Relaxed structures from a DFT study of H at the coincidence interface of Ir(111) with TiN(001)

They can include metastable forms and reference structures, such as a clean host or a free molecule. Learned potentials proposed many of the starting structures, and made any amorphous part.

A periodic cell (HIr96N44Ti44), relaxed in r2SCAN with the first 38 atoms held:
185
Lattice="-2.7187 9.4178 0 -10.8748 0 0 0.2571 1.3973 22.3014" pbc="T T T"
N -5.937 3.401 18.472
N -7.629 5.966 18.516
N -6.96 10.257 18.512
N -11.836 6.86 18.606
N -2.69 9.404 18.612
N -8.371 1.734 18.723
N -9.361 8.602 18.7
Ti -6.284 1.342 18.767
Ti -10.405 1.964 18.813
N -1.811 2.458 18.809
Ti -3.92 2.897 18.772
Ti -7.946 3.894 18.773
N -10.057 4.355 18.791
Ti -1.383 4.905 18.84
N -3.48 5.051 18.765
Ti -5.589 5.459 18.767
Ti -9.641 6.406 18.839
Ti -3.129 7.415 18.84
N -5.197 7.61 18.753
Ti -7.311 8.134 18.844
Ti -11.398 8.884 18.81
Ti -4.929 9.83 18.854
Ir -3.888 4.589 20.838
Ir -7.953 2.192 20.867
Ir -2.466 2.212 20.887
Ir -9.377 4.56 20.905
Ir -5.247 6.966 20.889
Ir -9.305 9.245 20.907
Ir -5.199 2.216 21.119
Ir -6.604 4.586 21.119
Ir -7.972 6.931 21.127
Ir -6.56 9.273 21.144
Ir -10.712 6.916 21.18
Ir -2.5 6.92 21.243
Ir -12.048 9.262 21.243
Ir -3.856 9.263 21.194
Ir -10.679 2.202 21.27
Ir -1.155 4.558 21.277
Ir -8.273 2.348 0.945
Ir -9.624 9.409 0.93
Ir -5.516 2.379 0.98
Ir -2.818 2.356 1.036
Ir -9.622 4.706 1.034
Ir -6.874 4.721 0.994
Ir -4.182 4.725 1.008
Ir -8.256 7.066 1.009
Ir -5.52 7.091 1.04
Ir -6.876 9.459 1.005
Ir -10.946 2.371 1.126
Ir -1.432 4.706 1.14
Ir -10.961 7.088 1.088
Ir -2.793 7.057 1.132
Ir -12.314 9.444 1.109
Ir -4.165 9.425 1.09
Ir -6.893 1.575 3.198
Ir -4.193 1.577 3.231
Ir -8.24 3.928 3.215
Ir -5.543 3.927 3.212
Ir -6.897 6.286 3.21
Ir -8.257 8.645 3.197
Ir -5.55 8.639 3.248
Ir -9.581 1.587 3.293
Ir -1.452 1.573 3.264
Ir -10.936 3.937 3.31
Ir -2.829 3.922 3.258
Ir -12.301 6.285 3.295
Ir -9.595 6.292 3.258
Ir -4.192 6.275 3.256
Ir -2.797 8.639 3.279
Ir -10.95 8.65 3.274
Ir -5.562 0.795 5.448
Ir -2.819 0.789 5.428
Ir -4.189 3.144 5.443
Ir -5.557 5.497 5.446
Ir -2.803 5.495 5.441
Ir -4.171 7.848 5.431
Ir -6.921 7.858 5.448
Ir -8.239 0.795 5.519
Ir -0.078 0.798 5.473
Ir -6.91 3.142 5.469
Ir -1.446 3.149 5.458
Ir -9.589 3.152 5.523
Ir -10.948 5.51 5.528
Ir -8.261 5.492 5.483
Ir -12.309 7.864 5.498
Ir -9.614 7.858 5.493
Ir -5.546 2.36 7.645
Ir -2.815 2.353 7.618
Ir -4.181 4.718 7.615
Ir -5.552 7.079 7.611
Ir -2.816 7.064 7.626
Ir -6.91 9.444 7.61
Ir -4.181 9.409 7.614
Ir -10.968 2.366 7.66
Ir -6.902 4.706 7.674
Ir -1.457 4.714 7.653
Ir -8.268 7.064 7.676
Ir -12.327 9.425 7.708
Ir -8.223 2.362 7.822
Ir -9.581 4.726 7.818
Ir -10.959 7.082 7.804
Ir -9.613 9.419 7.759
Ir -4.17 1.549 9.816
Ir -1.458 1.563 9.842
Ir -5.508 3.866 9.826
Ir -2.8 3.911 9.844
Ir -6.934 6.309 9.847
Ir -4.167 6.295 9.827
Ir -5.581 8.634 9.815
Ir -9.668 1.528 9.902
Ir -11.038 3.889 9.874
Ir -1.547 6.249 9.868
Ir -8.249 8.621 9.894
Ir -2.897 8.627 9.854
Ir -6.855 1.53 10.175
Ir -8.296 3.873 10.248
Ir -11.067 8.623 10.19
Ir -9.668 6.26 10.252
H -5.561 5.468 10.631
Ti -1.728 2.675 12.148
Ti -3.405 5.136 12.131
Ti -5.113 7.597 12.135
Ti -6.798 10.098 12.237
N -6.317 1.288 12.324
Ti -8.469 1.737 12.275
Ti -5.838 3.32 12.302
Ti -10.189 4.258 12.291
Ti -7.624 5.992 12.309
Ti -11.906 6.872 12.297
Ti -9.362 8.569 12.264
N -11.466 8.959 12.335
Ti -2.779 9.548 12.261
N -8.038 3.856 12.373
N -9.735 6.407 12.381
N -7.223 8.062 12.525
N -4.792 9.815 12.544
N -10.551 2.202 12.567
N -3.806 3.004 12.556
N -1.369 4.712 12.603
N -5.504 5.548 12.597
N -3.068 7.231 12.58
Ti -6.305 1.263 14.448
N -5.917 3.401 14.435
N -9.38 8.553 14.436
N -6.899 10.25 14.435
N -8.404 1.706 14.45
Ti -10.523 2.121 14.543
Ti -3.757 2.943 14.476
Ti -8.057 3.854 14.459
N -10.129 4.29 14.527
Ti -5.508 5.513 14.491
N -7.647 5.969 14.453
Ti -9.756 6.421 14.471
N -11.852 6.846 14.477
Ti -3.082 7.313 14.504
Ti -7.259 8.112 14.471
Ti -11.487 8.971 14.478
N -2.704 9.416 14.47
Ti -4.798 9.837 14.5
N -1.728 2.552 14.585
Ti -1.351 4.741 14.55
N -3.438 5.113 14.594
N -5.161 7.685 14.554
Ti -5.924 3.374 16.538
N -6.304 1.273 16.575
Ti -8.39 1.697 16.579
N -3.816 2.976 16.636
N -8.034 3.836 16.581
N -5.535 5.552 16.64
Ti -7.66 6.029 16.578
N -9.741 6.427 16.61
Ti -11.822 6.878 16.614
N -7.276 8.113 16.635
Ti -9.369 8.592 16.568
N -11.465 8.99 16.612
Ti -2.722 9.408 16.624
Ti -6.911 10.203 16.58
N -10.504 2.147 16.701
Ti -1.72 2.56 16.746
Ti -10.13 4.254 16.685
N -1.343 4.683 16.724
Ti -3.441 5.134 16.692
N -3.088 7.258 16.683
Ti -5.181 7.672 16.663
N -4.817 9.812 16.673

A periodic cell (HIr96N44Ti44), relaxed in r2SCAN with the first 38 atoms held:
185
Lattice="-2.7187 9.4178 0 -10.8748 0 0 0.2571 1.3973 22.3014" pbc="T T T"
N -5.937 3.401 18.472
N -7.629 5.966 18.516
N -6.96 10.257 18.512
N -11.836 6.86 18.606
N -2.69 9.404 18.612
N -8.371 1.734 18.723
N -9.361 8.602 18.7
Ti -6.284 1.342 18.767
Ti -10.405 1.964 18.813
N -1.811 2.458 18.809
Ti -3.92 2.897 18.772
Ti -7.946 3.894 18.773
N -10.057 4.355 18.791
Ti -1.383 4.905 18.84
N -3.48 5.051 18.765
Ti -5.589 5.459 18.767
Ti -9.641 6.406 18.839
Ti -3.129 7.415 18.84
N -5.197 7.61 18.753
Ti -7.311 8.134 18.844
Ti -11.398 8.884 18.81
Ti -4.929 9.83 18.854
Ir -3.888 4.589 20.838
Ir -7.953 2.192 20.867
Ir -2.466 2.212 20.887
Ir -9.377 4.56 20.905
Ir -5.247 6.966 20.889
Ir -9.305 9.245 20.907
Ir -5.199 2.216 21.119
Ir -6.604 4.586 21.119
Ir -7.972 6.931 21.127
Ir -6.56 9.273 21.144
Ir -10.712 6.916 21.18
Ir -2.5 6.92 21.243
Ir -12.048 9.262 21.243
Ir -3.856 9.263 21.194
Ir -10.679 2.202 21.27
Ir -1.155 4.558 21.277
Ir -8.265 2.351 0.947
Ir -9.616 9.411 0.933
Ir -5.508 2.381 0.979
Ir -2.811 2.358 1.039
Ir -9.615 4.709 1.035
Ir -6.865 4.724 0.99
Ir -4.176 4.727 1.008
Ir -8.248 7.069 1.011
Ir -5.514 7.094 1.04
Ir -6.869 9.462 1.005
Ir -10.938 2.373 1.124
Ir -1.425 4.708 1.139
Ir -10.952 7.09 1.087
Ir -2.785 7.059 1.131
Ir -12.305 9.446 1.105
Ir -4.158 9.427 1.092
Ir -6.881 1.579 3.2
Ir -4.182 1.58 3.232
Ir -8.228 3.932 3.215
Ir -5.533 3.93 3.209
Ir -6.887 6.289 3.21
Ir -8.245 8.649 3.201
Ir -5.54 8.643 3.249
Ir -9.569 1.59 3.289
Ir -1.441 1.576 3.264
Ir -10.924 3.941 3.306
Ir -2.818 3.924 3.258
Ir -12.291 6.288 3.294
Ir -9.583 6.296 3.261
Ir -4.181 6.277 3.254
Ir -2.785 8.642 3.278
Ir -10.937 8.654 3.274
Ir -2.806 0.794 5.431
Ir -4.177 3.148 5.444
Ir -5.545 5.496 5.439
Ir -2.791 5.5 5.439
Ir -6.909 7.863 5.449
Ir -4.156 7.851 5.427
Ir -10.938 0.802 5.469
Ir -8.223 0.798 5.519
Ir -5.55 0.803 5.458
Ir -6.894 3.145 5.471
Ir -9.568 3.158 5.51
Ir -1.433 3.154 5.455
Ir -10.933 5.514 5.523
Ir -8.245 5.5 5.488
Ir -12.295 7.867 5.497
Ir -9.597 7.86 5.504
Ir -10.937 2.38 7.639
Ir -2.796 2.36 7.617
Ir -4.161 4.724 7.61
Ir -1.438 4.721 7.648
Ir -5.53 7.077 7.592
Ir -2.801 7.066 7.629
Ir -4.162 9.415 7.614
Ir -6.893 9.45 7.614
Ir -5.527 2.377 7.668
Ir -6.885 4.709 7.681
Ir -8.244 7.062 7.701
Ir -12.312 9.43 7.701
Ir -8.203 2.367 7.814
Ir -9.563 4.731 7.812
Ir -10.943 7.088 7.798
Ir -9.594 9.421 7.766
Ir -4.18 1.573 9.826
Ir -1.386 1.597 9.823
Ir -5.484 3.936 9.847
Ir -2.788 3.934 9.835
Ir -4.185 6.28 9.819
Ir -5.566 8.567 9.788
Ir -9.64 1.537 9.894
Ir -11.014 3.899 9.868
Ir -6.861 6.278 9.859
Ir -1.527 6.259 9.866
Ir -8.24 8.622 9.9
Ir -2.861 8.626 9.857
Ir -6.836 1.538 10.181
Ir -8.256 3.889 10.249
Ir -9.645 6.267 10.248
Ir -11.045 8.632 10.188
H -2.799 0.796 10.633
Ti -3.439 5.129 12.103
Ti -5.132 7.574 12.133
Ti -1.735 2.687 12.154
N -6.325 1.286 12.325
Ti -8.469 1.727 12.277
Ti -5.848 3.338 12.276
Ti -10.191 4.26 12.285
Ti -7.625 5.995 12.287
Ti -11.924 6.875 12.297
Ti -9.369 8.555 12.27
N -11.476 8.958 12.335
Ti -2.801 9.557 12.265
N -8.046 3.852 12.371
N -9.745 6.404 12.376
Ti -6.849 10.111 12.363
N -7.235 8.065 12.522
N -10.559 2.205 12.57
N -3.812 3.012 12.564
N -1.375 4.709 12.6
N -5.512 5.541 12.56
N -3.086 7.222 12.575
N -4.806 9.815 12.573
N -5.926 3.404 14.434
N -7.65 5.964 14.447
N -9.389 8.551 14.44
N -6.912 10.252 14.446
Ti -6.322 1.269 14.45
N -8.411 1.707 14.452
Ti -10.527 2.127 14.542
Ti -3.761 2.965 14.482
Ti -8.059 3.861 14.455
N -10.134 4.29 14.527
Ti -1.355 4.742 14.545
Ti -5.52 5.513 14.477
Ti -9.763 6.416 14.469
N -11.86 6.845 14.474
Ti -3.092 7.302 14.501
Ti -7.267 8.089 14.484
Ti -11.498 8.967 14.477
N -2.709 9.413 14.472
Ti -4.801 9.831 14.513
N -1.734 2.556 14.589
N -3.446 5.114 14.595
N -5.17 7.678 14.554
Ti -5.927 3.381 16.541
N -6.311 1.274 16.577
Ti -8.391 1.694 16.579
N -3.82 2.98 16.638
N -8.037 3.835 16.58
N -5.538 5.55 16.634
Ti -7.666 6.029 16.577
N -9.744 6.425 16.609
Ti -11.825 6.879 16.613
N -7.281 8.111 16.637
Ti -9.373 8.588 16.569
N -11.469 8.989 16.612
Ti -2.729 9.408 16.624
Ti -6.919 10.203 16.57
N -10.508 2.147 16.702
Ti -1.723 2.563 16.748
Ti -10.134 4.255 16.686
N -1.346 4.684 16.724
Ti -3.445 5.133 16.694
N -3.092 7.257 16.683
Ti -5.184 7.665 16.664
N -4.819 9.81 16.679

A periodic cell (HIr96N44Ti44), relaxed in r2SCAN with the first 38 atoms held:
185
Lattice="-2.7187 9.4178 0 -10.8748 0 0 0.2571 1.3973 22.3014" pbc="T T T"
N -5.937 3.401 18.472
N -7.629 5.966 18.516
N -6.96 10.257 18.512
N -11.836 6.86 18.606
N -2.69 9.404 18.612
N -8.371 1.734 18.723
N -9.361 8.602 18.7
Ti -6.284 1.342 18.767
Ti -10.405 1.964 18.813
N -1.811 2.458 18.809
Ti -3.92 2.897 18.772
Ti -7.946 3.894 18.773
N -10.057 4.355 18.791
Ti -1.383 4.905 18.84
N -3.48 5.051 18.765
Ti -5.589 5.459 18.767
Ti -9.641 6.406 18.839
Ti -3.129 7.415 18.84
N -5.197 7.61 18.753
Ti -7.311 8.134 18.844
Ti -11.398 8.884 18.81
Ti -4.929 9.83 18.854
Ir -3.888 4.589 20.838
Ir -7.953 2.192 20.867
Ir -2.466 2.212 20.887
Ir -9.377 4.56 20.905
Ir -5.247 6.966 20.889
Ir -9.305 9.245 20.907
Ir -5.199 2.216 21.119
Ir -6.604 4.586 21.119
Ir -7.972 6.931 21.127
Ir -6.56 9.273 21.144
Ir -10.712 6.916 21.18
Ir -2.5 6.92 21.243
Ir -12.048 9.262 21.243
Ir -3.856 9.263 21.194
Ir -10.679 2.202 21.27
Ir -1.155 4.558 21.277
Ir -8.261 2.358 0.95
Ir -9.612 9.418 0.935
Ir -5.503 2.388 0.978
Ir -2.809 2.366 1.04
Ir -9.612 4.717 1.037
Ir -6.862 4.73 0.992
Ir -4.173 4.735 1.009
Ir -8.244 7.075 1.013
Ir -5.511 7.101 1.039
Ir -6.864 9.469 1.004
Ir -10.933 2.379 1.122
Ir -1.422 4.714 1.14
Ir -10.948 7.096 1.086
Ir -2.783 7.066 1.132
Ir -4.156 9.432 1.089
Ir -12.3 9.452 1.103
Ir -6.875 1.59 3.205
Ir -4.179 1.591 3.231
Ir -8.222 3.942 3.218
Ir -5.528 3.941 3.212
Ir -6.882 6.3 3.212
Ir -8.24 8.659 3.203
Ir -5.535 8.654 3.247
Ir -9.562 1.601 3.289
Ir -1.436 1.587 3.26
Ir -10.919 3.95 3.307
Ir -2.814 3.935 3.258
Ir -12.285 6.297 3.294
Ir -9.577 6.307 3.262
Ir -4.178 6.288 3.255
Ir -10.93 8.664 3.272
Ir -2.778 8.653 3.275
Ir -2.803 0.807 5.428
Ir -4.174 3.161 5.444
Ir -5.541 5.514 5.447
Ir -2.786 5.513 5.439
Ir -4.157 7.867 5.422
Ir -10.933 0.812 5.46
Ir -8.216 0.811 5.517
Ir -5.541 0.817 5.465
Ir -9.565 3.17 5.516
Ir -6.887 3.159 5.481
Ir -1.427 3.168 5.455
Ir -10.925 5.528 5.521
Ir -8.236 5.513 5.494
Ir -12.287 7.881 5.494
Ir -9.586 7.875 5.506
Ir -6.902 7.878 5.452
Ir -10.949 2.385 7.645
Ir -2.788 2.374 7.614
Ir -4.153 4.743 7.61
Ir -1.435 4.736 7.646
Ir -5.526 7.103 7.609
Ir -2.803 7.083 7.62
Ir -4.153 9.43 7.607
Ir -6.884 9.468 7.622
Ir -5.521 2.391 7.681
Ir -6.877 4.722 7.696
Ir -8.24 7.077 7.721
Ir -12.304 9.45 7.696
Ir -8.199 2.381 7.81
Ir -9.559 4.742 7.79
Ir -10.939 7.108 7.772
Ir -9.59 9.44 7.773
Ir -4.117 1.581 9.835
Ir -1.419 1.584 9.822
Ir -2.796 3.936 9.826
Ir -4.172 6.303 9.817
Ir -5.538 8.648 9.818
Ir -2.849 8.651 9.842
Ir -9.63 1.564 9.896
Ir -10.967 3.893 9.872
Ir -5.46 3.959 9.853
Ir -12.385 6.321 9.857
Ir -6.834 6.307 9.863
Ir -8.205 8.658 9.903
Ir -6.804 1.561 10.19
Ir -8.221 3.91 10.247
Ir -9.559 6.324 10.21
Ir -11.021 8.663 10.178
H -11.691 5.112 10.851
Ti -1.758 2.652 12.135
Ti -3.456 5.113 12.108
Ti -5.139 7.562 12.128
Ti -6.819 10.091 12.242
N -6.334 1.282 12.319
Ti -8.467 1.702 12.274
Ti -5.86 3.338 12.278
Ti -10.182 4.221 12.345
Ti -7.628 5.975 12.291
Ti -9.362 8.518 12.264
N -11.48 8.948 12.334
Ti -2.803 9.55 12.264
N -8.055 3.838 12.373
N -9.754 6.388 12.363
Ti -11.943 6.897 12.351
N -7.238 8.044 12.519
N -4.809 9.826 12.541
N -10.567 2.186 12.569
N -3.823 2.998 12.56
N -1.407 4.678 12.641
N -5.517 5.524 12.559
N -3.092 7.22 12.575
Ti -6.309 1.255 14.435
N -5.927 3.394 14.433
N -7.653 5.957 14.447
N -9.387 8.543 14.434
N -6.911 10.241 14.433
N -8.41 1.698 14.452
Ti -10.531 2.115 14.548
Ti -3.774 2.937 14.475
Ti -8.054 3.839 14.462
N -10.137 4.278 14.527
Ti -5.523 5.507 14.48
Ti -9.758 6.411 14.471
N -11.865 6.84 14.478
Ti -3.1 7.305 14.509
N -5.174 7.675 14.545
Ti -7.263 8.103 14.469
Ti -11.494 8.972 14.485
N -2.717 9.407 14.471
Ti -4.812 9.829 14.499
N -1.74 2.542 14.597
Ti -1.368 4.729 14.556
N -3.456 5.108 14.601
Ti -5.929 3.377 16.541
N -6.309 1.268 16.569
Ti -8.392 1.686 16.58
N -3.822 2.972 16.637
N -8.036 3.831 16.581
N -5.54 5.547 16.634
Ti -7.667 6.025 16.576
N -9.744 6.422 16.612
Ti -11.824 6.88 16.607
N -7.281 8.109 16.632
Ti -9.372 8.577 16.567
N -11.469 8.986 16.615
Ti -2.731 9.407 16.623
Ti -6.917 10.199 16.58
N -10.509 2.141 16.703
Ti -1.726 2.554 16.748
Ti -10.132 4.254 16.679
N -1.35 4.678 16.729
Ti -3.45 5.128 16.693
N -3.096 7.254 16.683
Ti -5.188 7.664 16.662
N -4.823 9.807 16.673

A periodic cell (HIr96N44Ti44), relaxed in r2SCAN with the first 38 atoms held:
185
Lattice="-2.7187 9.4178 0 -10.8748 0 0 0.2571 1.3973 22.3014" pbc="T T T"
N -5.937 3.401 18.472
N -7.629 5.966 18.516
N -6.96 10.257 18.512
N -11.836 6.86 18.606
N -2.69 9.404 18.612
N -8.371 1.734 18.723
N -9.361 8.602 18.7
Ti -6.284 1.342 18.767
Ti -10.405 1.964 18.813
N -1.811 2.458 18.809
Ti -3.92 2.897 18.772
Ti -7.946 3.894 18.773
N -10.057 4.355 18.791
Ti -1.383 4.905 18.84
N -3.48 5.051 18.765
Ti -5.589 5.459 18.767
Ti -9.641 6.406 18.839
Ti -3.129 7.415 18.84
N -5.197 7.61 18.753
Ti -7.311 8.134 18.844
Ti -11.398 8.884 18.81
Ti -4.929 9.83 18.854
Ir -3.888 4.589 20.838
Ir -7.953 2.192 20.867
Ir -2.466 2.212 20.887
Ir -9.377 4.56 20.905
Ir -5.247 6.966 20.889
Ir -9.305 9.245 20.907
Ir -5.199 2.216 21.119
Ir -6.604 4.586 21.119
Ir -7.972 6.931 21.127
Ir -6.56 9.273 21.144
Ir -10.712 6.916 21.18
Ir -2.5 6.92 21.243
Ir -12.048 9.262 21.243
Ir -3.856 9.263 21.194
Ir -10.679 2.202 21.27
Ir -1.155 4.558 21.277
Ir -8.267 2.351 0.947
Ir -9.618 9.411 0.932
Ir -5.509 2.381 0.979
Ir -2.813 2.359 1.038
Ir -9.616 4.71 1.036
Ir -6.867 4.724 0.991
Ir -4.177 4.728 1.008
Ir -8.25 7.069 1.011
Ir -5.515 7.094 1.039
Ir -6.87 9.462 1.005
Ir -10.939 2.374 1.124
Ir -1.427 4.708 1.139
Ir -10.954 7.09 1.088
Ir -2.787 7.06 1.131
Ir -12.306 9.446 1.106
Ir -4.159 9.427 1.091
Ir -6.884 1.579 3.201
Ir -4.185 1.581 3.232
Ir -8.231 3.932 3.215
Ir -5.535 3.93 3.209
Ir -6.89 6.29 3.209
Ir -8.248 8.649 3.2
Ir -5.542 8.643 3.249
Ir -9.571 1.59 3.29
Ir -1.444 1.577 3.264
Ir -10.927 3.942 3.307
Ir -2.821 3.925 3.258
Ir -12.293 6.289 3.295
Ir -9.586 6.297 3.261
Ir -4.184 6.278 3.254
Ir -2.787 8.643 3.278
Ir -10.94 8.654 3.274
Ir -2.808 0.794 5.428
Ir -4.182 3.15 5.444
Ir -5.548 5.501 5.443
Ir -2.794 5.502 5.439
Ir -6.912 7.86 5.445
Ir -4.159 7.853 5.428
Ir -10.941 0.803 5.47
Ir -8.226 0.8 5.52
Ir -5.553 0.804 5.457
Ir -6.9 3.148 5.468
Ir -9.573 3.158 5.512
Ir -1.435 3.155 5.455
Ir -10.936 5.515 5.524
Ir -8.249 5.5 5.488
Ir -12.298 7.869 5.499
Ir -9.6 7.861 5.505
Ir -10.947 2.379 7.645
Ir -2.803 2.363 7.614
Ir -4.165 4.724 7.612
Ir -1.441 4.723 7.648
Ir -5.535 7.084 7.598
Ir -2.804 7.069 7.63
Ir -6.895 9.448 7.603
Ir -4.167 9.42 7.616
Ir -5.53 2.38 7.67
Ir -6.889 4.71 7.68
Ir -8.249 7.063 7.702
Ir -12.314 9.431 7.702
Ir -8.207 2.368 7.817
Ir -9.567 4.731 7.815
Ir -10.946 7.09 7.8
Ir -9.597 9.423 7.766
Ir -4.185 1.543 9.806
Ir -1.402 1.581 9.833
Ir -5.492 3.939 9.846
Ir -2.794 3.945 9.828
Ir -4.19 6.28 9.821
Ir -5.568 8.59 9.783
Ir -9.65 1.537 9.896
Ir -11.02 3.898 9.871
Ir -6.863 6.282 9.863
Ir -1.531 6.26 9.867
Ir -8.236 8.621 9.904
Ir -2.876 8.627 9.856
Ir -6.84 1.539 10.182
Ir -8.259 3.888 10.245
Ir -9.651 6.266 10.246
Ir -11.052 8.63 10.189
H -2.848 1.459 10.85
Ti -3.438 5.133 12.102
Ti -5.127 7.581 12.113
Ti -1.71 2.709 12.211
N -6.322 1.285 12.322
Ti -8.471 1.729 12.28
Ti -5.842 3.339 12.279
Ti -10.179 4.266 12.283
Ti -7.619 5.992 12.288
Ti -11.92 6.869 12.299
Ti -9.369 8.551 12.266
N -11.473 8.956 12.335
Ti -2.801 9.545 12.262
Ti -6.842 10.085 12.343
N -8.042 3.852 12.371
N -9.741 6.404 12.376
N -7.231 8.061 12.523
N -10.552 2.203 12.569
N -3.813 3.032 12.571
N -1.369 4.718 12.602
N -5.51 5.541 12.562
N -3.082 7.224 12.577
N -4.806 9.767 12.566
Ti -6.316 1.264 14.444
N -5.925 3.405 14.435
N -7.648 5.963 14.448
N -9.387 8.55 14.439
N -6.908 10.248 14.439
N -8.408 1.705 14.452
Ti -10.523 2.123 14.542
Ti -3.763 2.973 14.48
Ti -8.055 3.862 14.457
N -10.13 4.29 14.528
Ti -5.518 5.517 14.477
Ti -9.759 6.418 14.472
N -11.858 6.846 14.476
Ti -3.09 7.3 14.503
Ti -7.266 8.083 14.487
Ti -11.496 8.965 14.477
N -2.708 9.412 14.473
Ti -4.805 9.825 14.507
N -1.731 2.556 14.57
Ti -1.35 4.748 14.553
N -3.444 5.116 14.599
N -5.17 7.674 14.563
Ti -5.923 3.377 16.541
N -6.309 1.273 16.575
Ti -8.39 1.695 16.579
N -3.819 2.978 16.637
N -8.036 3.835 16.58
N -5.537 5.55 16.636
Ti -7.666 6.025 16.578
N -9.743 6.425 16.61
Ti -11.822 6.877 16.613
N -7.28 8.112 16.638
Ti -9.371 8.589 16.57
N -11.468 8.989 16.611
Ti -2.729 9.408 16.624
Ti -6.918 10.203 16.57
N -10.506 2.147 16.7
Ti -1.723 2.561 16.744
Ti -10.133 4.253 16.686
N -1.345 4.684 16.724
Ti -3.445 5.136 16.695
N -3.092 7.257 16.685
Ti -5.184 7.668 16.666
N -4.818 9.81 16.676
